Relaxed structures from a DFT study of CCHCHCHC adsorbed on Ni(111)

They can include metastable forms and reference structures, such as a clean host or a free molecule. Learned potentials proposed many of the starting structures, and made any amorphous part.

A slab (C5H3Ni64, net moment 37.7 μB), relaxed in rev-vdW-DF2 with the first 32 atoms held:
72
Lattice="9.8909 0 0 -4.9455 8.5658 0 0 0 22.5" pbc="T T F"
Ni 0 0 6
Ni 2.473 0 6
Ni 4.946 0 6
Ni 7.418 0 6
Ni -1.236 2.141 6
Ni 1.236 2.141 6
Ni 3.709 2.141 6
Ni 6.182 2.141 6
Ni -2.473 4.283 6
Ni 0 4.283 6
Ni 2.473 4.283 6
Ni 4.946 4.283 6
Ni -3.709 6.424 6
Ni -1.236 6.424 6
Ni 1.236 6.424 6
Ni 3.709 6.424 6
Ni 0 1.428 8.019
Ni 2.473 1.428 8.019
Ni 4.946 1.428 8.019
Ni 7.418 1.428 8.019
Ni -1.236 3.569 8.019
Ni 1.236 3.569 8.019
Ni 3.709 3.569 8.019
Ni 6.182 3.569 8.019
Ni -2.473 5.71 8.019
Ni 0 5.71 8.019
Ni 2.473 5.71 8.019
Ni 4.946 5.71 8.019
Ni -3.709 7.852 8.019
Ni -1.236 7.852 8.019
Ni 1.236 7.852 8.019
Ni 3.709 7.852 8.019
Ni 1.245 0.707 10.026
Ni 3.714 0.712 10.044
Ni 6.19 0.713 10.031
Ni 8.667 0.725 10.041
Ni 4.948 2.848 10.039
Ni 0.001 2.856 10.014
Ni 2.483 2.853 10.025
Ni 7.428 2.852 10.04
Ni -1.229 4.992 10.04
Ni 1.234 4.983 10.04
Ni 3.714 4.991 10.025
Ni 6.189 4.994 10.027
Ni -2.464 7.142 10.04
Ni 0.006 7.133 10.031
Ni 2.48 7.135 10.031
Ni 4.953 7.138 10.025
Ni 6.194 2.134 12.03
Ni 2.51 4.315 12.02
Ni 4.956 4.277 12.025
Ni 7.4 4.296 12.027
Ni -3.697 6.422 12.025
Ni -1.223 6.421 12.03
Ni 1.251 6.418 12.029
Ni 3.722 6.418 12.027
Ni 0.045 8.542 12.034
Ni 4.938 8.52 12.021
Ni 2.487 8.559 12.03
Ni 1.257 2.13 12.057
Ni 3.746 2.13 12.123
Ni 8.649 2.14 12.118
Ni 0 4.293 12.114
Ni -2.442 8.545 12.127
C 2.455 1.445 13.307
C 0.058 2.828 13.296
C 2.338 1.531 14.694
C 0.183 2.774 14.685
H 3.126 1.084 15.311
C 1.263 2.162 15.339
H -0.602 3.234 15.295
H 1.267 2.177 16.431

A slab (C5H3Ni64, net moment 37.7 μB), relaxed in rev-vdW-DF2 with the first 32 atoms held:
72
Lattice="9.8909 0 0 -4.9455 8.5658 0 0 0 22.5" pbc="T T F"
Ni 0 0 6
Ni 2.473 0 6
Ni 4.946 0 6
Ni 7.418 0 6
Ni -1.236 2.141 6
Ni 1.236 2.141 6
Ni 3.709 2.141 6
Ni 6.182 2.141 6
Ni -2.473 4.283 6
Ni 0 4.283 6
Ni 2.473 4.283 6
Ni 4.946 4.283 6
Ni -3.709 6.424 6
Ni -1.236 6.424 6
Ni 1.236 6.424 6
Ni 3.709 6.424 6
Ni 0 1.428 8.019
Ni 2.473 1.428 8.019
Ni 4.946 1.428 8.019
Ni 7.418 1.428 8.019
Ni -1.236 3.569 8.019
Ni 1.236 3.569 8.019
Ni 3.709 3.569 8.019
Ni 6.182 3.569 8.019
Ni -2.473 5.71 8.019
Ni 0 5.71 8.019
Ni 2.473 5.71 8.019
Ni 4.946 5.71 8.019
Ni -3.709 7.852 8.019
Ni -1.236 7.852 8.019
Ni 1.236 7.852 8.019
Ni 3.709 7.852 8.019
Ni 1.243 0.712 10.031
Ni 3.717 0.715 10.037
Ni 6.188 0.709 10.029
Ni 8.663 0.712 10.03
Ni 2.476 2.849 10.023
Ni 4.945 2.852 10.033
Ni 7.427 2.853 10.03
Ni -1.232 4.995 10.03
Ni 1.236 4.994 10.021
Ni 6.18 4.991 10.028
Ni -2.467 7.136 10.025
Ni 0.008 7.133 10.037
Ni 2.475 7.128 10.034
Ni 4.945 7.129 10.028
Ni 0.016 2.859 10.053
Ni 3.697 4.982 10.05
Ni 4.963 -0.001 12.032
Ni 7.432 0 12.03
Ni 6.201 2.134 12.029
Ni 8.656 2.13 12.03
Ni 4.977 4.286 12.026
Ni 7.414 4.277 12.026
Ni -3.703 6.419 12.027
Ni -1.252 6.438 12.022
Ni 3.739 6.431 12.027
Ni -2.458 8.533 12.022
Ni 4.947 8.551 12.025
Ni 1.239 2.078 12.092
Ni 3.759 2.118 12.103
Ni -0.048 4.296 12.088
Ni 1.247 6.461 12.101
Ni 2.465 4.269 12.162
C 2.538 2.777 13.305
C 1.199 5.074 13.301
C 2.208 2.7 14.659
C 0.967 4.83 14.655
H 2.523 1.816 15.223
H 0.353 5.541 15.217
C 1.467 3.696 15.312
H 1.231 3.56 16.369

A slab (C5H3Ni64, net moment 37.9 μB), relaxed in rev-vdW-DF2 with the first 32 atoms held:
72
Lattice="9.8909 0 0 -4.9455 8.5658 0 0 0 22.5" pbc="T T F"
Ni 0 0 6
Ni 2.473 0 6
Ni 4.946 0 6
Ni 7.418 0 6
Ni -1.236 2.141 6
Ni 1.236 2.141 6
Ni 3.709 2.141 6
Ni 6.182 2.141 6
Ni -2.473 4.283 6
Ni 0 4.283 6
Ni 2.473 4.283 6
Ni 4.946 4.283 6
Ni -3.709 6.424 6
Ni -1.236 6.424 6
Ni 1.236 6.424 6
Ni 3.709 6.424 6
Ni 0 1.428 8.019
Ni 2.473 1.428 8.019
Ni 4.946 1.428 8.019
Ni 7.418 1.428 8.019
Ni -1.236 3.569 8.019
Ni 1.236 3.569 8.019
Ni 3.709 3.569 8.019
Ni 6.182 3.569 8.019
Ni -2.473 5.71 8.019
Ni 0 5.71 8.019
Ni 2.473 5.71 8.019
Ni 4.946 5.71 8.019
Ni -3.709 7.852 8.019
Ni -1.236 7.852 8.019
Ni 1.236 7.852 8.019
Ni 3.709 7.852 8.019
Ni 1.248 0.705 10.04
Ni 3.709 0.704 10.039
Ni 6.184 0.708 10.03
Ni 8.664 0.709 10.032
Ni 0.006 2.846 10.028
Ni 2.479 2.844 10.032
Ni 4.949 2.846 10.029
Ni 7.423 2.85 10.025
Ni -1.229 4.996 10.032
Ni 1.242 4.993 10.03
Ni 3.718 4.995 10.03
Ni 6.189 4.997 10.034
Ni -2.466 7.127 10.043
Ni 0.006 7.138 10.032
Ni 2.479 7.139 10.028
Ni 4.953 7.141 10.033
Ni 7.427 0.003 12.021
Ni -1.234 2.141 12.025
Ni 6.192 2.14 12.025
Ni 1.245 2.158 12.027
Ni 3.715 2.157 12.028
Ni -2.463 4.273 12.018
Ni 0.015 4.265 12.024
Ni 2.484 4.274 12.03
Ni 4.951 4.266 12.025
Ni 1.275 6.404 12.028
Ni 3.689 6.407 12.027
Ni 4.986 0.012 12.1
Ni 9.872 0.015 12.1
Ni -1.182 6.378 12.095
Ni 6.145 6.382 12.099
Ni -2.461 8.533 12.169
C -1.129 7.847 13.31
C -3.789 7.857 13.314
C -3.689 7.517 14.664
C -1.225 7.503 14.659
H -0.302 7.317 15.217
H 5.279 7.346 15.227
C -2.457 7.358 15.314
H -2.457 7.065 16.366
